Relaxed point defects in MnNi15Zn4 (P4/mmm)

Each is one defect in a periodic cell, named by the atoms that it adds and removes. Nearby atoms may have rearranged, and its site needn't be the most stable one. Unless it was free, the lattice is the bulk crystal's, which may come from another functional.

One interstitial F atom (FMn5Ni75Zn20, net moment 54.5 μB), relaxed in r2SCAN with the lattice free:
101
Lattice="-3.5533 -7.115 0.0065 10.6684 3.5532 -0.0085 21.3262 7.0952 17.6547" pbc="T T T"
Ni -1.773 -5.336 0.004
Mn 0.002 -3.563 0.003
Mn 3.558 -3.565 0.009
Ni 1.779 -1.783 0.001
Ni 5.338 -1.781 0.004
Mn 3.557 0.001 0.001
Mn 7.117 -0.005 0.001
Ni 5.333 1.774 0.002
Ni 8.894 1.769 -0.005
Ni 10.674 1.771 1.748
Ni 0.003 -5.337 1.762
Ni 1.776 -3.561 1.761
Ni 5.344 -3.565 1.752
Ni 3.557 -1.779 1.756
Ni 7.12 -1.783 1.754
Ni 1.78 0.001 1.754
Ni 5.337 0 1.759
Ni 8.897 -0.006 1.754
Ni 7.116 1.772 1.756
Ni 1.777 -5.336 3.506
Zn 3.561 -3.558 3.499
Ni 5.342 -1.782 3.484
Ni 8.898 -1.784 3.499
Zn 3.552 0 3.513
Zn 7.124 -0.005 3.513
Zn 10.67 -0.006 3.519
Ni 8.903 1.773 3.489
Ni 12.447 1.775 3.491
Zn 10.676 3.552 3.499
Ni 5.343 -3.544 5.235
Ni 7.119 -1.799 5.245
Ni 5.335 -0.016 5.223
Ni 12.453 0.01 5.243
Ni 7.128 1.795 5.218
Ni 14.232 1.76 5.23
Ni 12.449 3.544 5.25
Ni 10.668 -1.786 5.266
Ni 8.897 -0.001 5.264
Ni 10.674 1.787 5.251
Zn 7.067 -0.022 6.947
Ni 16.053 5.337 6.921
Ni 8.899 -1.799 7.009
Zn 10.675 0.016 7.017
Zn 14.218 0.023 7.007
Ni 16.017 1.735 7.011
Ni 8.867 1.842 6.955
Ni 12.442 1.775 7.028
Zn 14.247 3.482 6.964
Zn 10.676 3.553 7.019
Ni 10.955 -1.968 8.628
Ni 19.354 3.8 8.622
Ni 12.455 0.043 8.802
Ni 15.975 -0.025 8.801
Ni 17.777 1.71 8.811
Ni 10.653 1.803 8.79
Ni 14.248 1.784 8.806
Ni 12.467 3.518 8.801
Ni 16.092 3.46 8.791
Ni 17.677 5.391 8.787
F 9.713 -0.971 9.644
Zn 14.207 0.015 10.604
Ni 16.013 1.738 10.602
Ni 12.508 1.85 10.598
Zn 14.283 3.544 10.611
Zn 17.762 3.529 10.619
Ni 16.03 5.334 10.61
Ni 19.496 5.333 10.596
Zn 21.26 7.013 10.604
Zn 21.51 3.744 10.764
Ni 19.376 1.548 10.854
Ni 15.966 -0.026 12.402
Ni 17.69 1.732 12.441
Ni 14.241 1.767 12.4
Ni 21.346 1.754 12.398
Ni 15.997 3.55 12.391
Ni 19.534 3.535 12.399
Ni 23.17 3.544 12.431
Ni 17.782 5.318 12.385
Ni 21.307 5.356 12.455
Ni 23.106 7.019 12.453
Ni 19.549 1.758 14.143
Zn 17.764 3.537 14.143
Zn 21.332 3.53 14.129
Zn 24.893 7.094 14.144
Ni 26.672 8.872 14.148
Zn 17.759 -0.016 14.178
Ni 15.978 1.765 14.182
Zn 24.9 3.531 14.159
Ni 19.54 5.311 14.164
Ni 23.119 5.299 14.182
Ni 17.773 1.764 15.907
Ni 21.329 1.758 15.896
Ni 19.55 3.533 15.897
Ni 23.107 3.524 15.906
Ni 26.659 3.532 15.911
Ni 21.329 5.306 15.898
Ni 24.882 5.312 15.914
Ni 23.109 7.096 15.897
Ni 26.662 7.094 15.902
Ni 28.438 8.863 15.902
Mn 21.33 7.094 17.652
